Relaxed structures: Al0.0625Ga0.9375As0.8125Sb0.1875/Al0.75Ga0.25As0.875Sb0.125 on In0.8125Ga0.1875P(001)

Each layer is strained to the substrate's lattice, and an alloy is one quasirandom cell.

Bulk Al0.0625Ga0.9375As0.8125Sb0.1875, strained in its (001) plane (1 Al, 13 As, 15 Ga and 3 Sb atoms), relaxed in r2SCAN+rVV10:
32
Lattice="8.2038 0 0 0 8.2038 0 0 0 11.3637" pbc="T T T"
Ga 4.017 4.104 0.638
Ga 0.096 4.201 0.704
Ga 4.077 8.197 0.735
Al 0.013 8.107 0.822
As 2.07 4.119 2.153
Sb 6.144 4.116 2.15
As 2.064 8.188 2.158
As 6.132 8.185 2.162
Ga 2.053 2.032 3.532
Ga 6.153 1.964 3.624
Ga 2.069 6.172 3.554
Ga 6.137 6.236 3.65
As 0.031 2.02 4.972
As 4.073 2.021 4.97
As 0.031 6.181 4.974
As 4.071 6.182 4.975
Ga 0.088 4.1 6.321
Ga 4.018 4.115 6.295
Ga 0.02 -0.001 6.412
Ga 4.083 8.189 6.392
As 2.071 4.119 7.78
Sb 6.138 4.112 7.789
As 2.067 8.194 7.785
As 6.137 8.186 7.79
Ga 2.132 2.039 9.132
Ga 6.056 1.958 9.234
Ga 2.061 6.176 9.205
Ga 6.15 6.237 9.303
As 0.036 6.195 10.649
Sb 0.026 2.025 10.655
As 4.061 2.019 10.652
As 4.073 6.183 10.653

Bulk Al0.75Ga0.25As0.875Sb0.125, strained in its (001) plane (12 Al, 14 As, 4 Ga and 2 Sb atoms), relaxed in r2SCAN+rVV10:
32
Lattice="8.2038 0 0 0 8.2038 0 0 0 11.2977" pbc="T T T"
Al 0.093 4.086 0.596
Al 3.997 4.101 0.624
Al 0.01 0.018 0.671
Ga 4.094 8.203 0.699
As 2.033 0.018 2.093
As 6.174 0.028 2.083
As 2.03 4.079 2.098
Sb 6.161 4.088 2.095
Al 1.953 6.155 3.446
Al 2.046 2.042 3.536
Al 6.266 6.262 3.53
Al 6.155 1.956 3.619
As 0.019 2.034 4.974
As 4.084 2.029 4.974
As 0.028 6.17 4.982
Sb 4.09 6.166 4.962
Al 0.014 0.006 6.384
Ga 4.103 4.017 6.432
Al -0.001 4.096 6.363
Ga 4.086 0.078 6.46
As 2.032 0.019 7.796
As 6.169 0.015 7.8
As 2.036 4.085 7.794
As 6.168 4.085 7.798
Al 2.041 2.036 9.181
Al 6.162 2.049 9.198
Ga 2.053 6.171 9.155
Al 6.149 6.154 9.176
As 0.014 2.033 10.556
As 4.086 2.036 10.563
As 0.013 6.169 10.562
As 4.086 6.166 10.563

A superlattice of the two layers (21 Al, 40 As, 27 Ga and 8 Sb atoms), relaxed in r2SCAN:
96
Lattice="8.2038 0 0 0 8.2038 0 0 0 33.9929" pbc="T T T"
Ga 0.091 4.092 0.644
Al 0.025 0.016 0.75
Ga 4.003 3.994 0.726
Ga 4.081 0.081 0.842
As 2.026 0.026 2.178
As 6.179 0.029 2.175
As 2.026 4.076 2.168
Sb 6.171 4.078 2.16
Ga 2.042 6.172 3.53
Ga 2.027 2.032 3.588
Ga 6.162 6.24 3.615
Ga 6.18 1.968 3.678
As 4.073 6.185 4.93
As 0.032 2.023 5.038
As 4.075 2.025 4.985
As 0.029 6.182 4.982
Ga 0.09 4.114 6.348
Ga 4.021 4.131 6.289
Ga 0.02 8.194 6.436
Ga 4.083 8.179 6.384
As 2.08 4.127 7.789
Sb 6.132 4.12 7.798
As 2.074 8.186 7.795
As 6.131 8.178 7.799
Ga 2.132 2.04 9.137
Ga 6.053 1.958 9.235
Ga 2.064 6.176 9.217
Ga 6.149 6.236 9.314
Sb 0.024 2.029 10.664
As 4.062 2.021 10.657
As 0.036 6.196 10.658
As 4.075 6.183 10.658
Ga 4.019 4.109 12.002
Ga 0.097 4.208 12.084
Ga 4.08 8.195 12.096
Al 0.011 8.106 12.192
As 2.081 4.128 13.52
Sb 6.135 4.124 13.526
As 2.073 8.181 13.515
As 6.126 8.176 13.53
Ga 2.065 2.027 14.874
Ga 2.082 6.179 14.932
Ga 6.142 1.958 14.977
Ga 6.122 6.24 15.039
As 0.038 2.015 16.286
As 4.066 2.019 16.34
As 0.037 6.189 16.344
As 4.064 6.187 16.4
Al 0.094 4.075 17.629
Al 0.03 0.03 17.742
Al 3.995 4.09 17.697
Ga 4.064 0.014 17.804
As 6.179 0.039 19.138
Sb 6.172 4.077 19.142
As 2.019 0.027 19.195
As 2.017 4.071 19.152
Al 1.945 6.146 20.508
Al 2.038 2.052 20.614
Al 6.273 6.262 20.571
Al 6.16 1.957 20.68
As 0.014 2.038 22.043
As 4.086 2.032 22.03
As 0.022 6.166 22.039
Sb 4.095 6.162 22.003
Al 0.012 0.003 23.439
Al 8.2 4.098 23.423
Ga 4.085 0.073 23.505
Ga 4.105 4.02 23.483
As 2.033 0.016 24.846
As 6.167 0.012 24.849
As 2.037 4.085 24.843
As 6.166 4.087 24.848
Al 2.043 2.036 26.228
Al 6.162 2.051 26.24
Ga 2.052 6.168 26.206
Al 6.149 6.151 26.221
As 0.011 2.036 27.598
As 4.091 2.039 27.605
As 0.008 6.163 27.605
As 4.09 6.161 27.607
Al 0.092 4.085 28.944
Al 0 0.015 29
Al 4 4.1 28.969
Ga 4.102 8.201 29.027
As 2.033 0.015 30.391
As 6.174 0.024 30.427
As 2.032 4.079 30.439
Sb 6.161 4.09 30.446
Al 2.048 2.016 31.842
Al 1.965 6.176 31.76
Al 6.268 6.262 31.884
Al 6.155 1.954 31.961
As 0.039 2.01 33.285
As 4.064 1.998 33.294
As 0.056 6.197 33.303
Sb 4.077 6.18 33.306
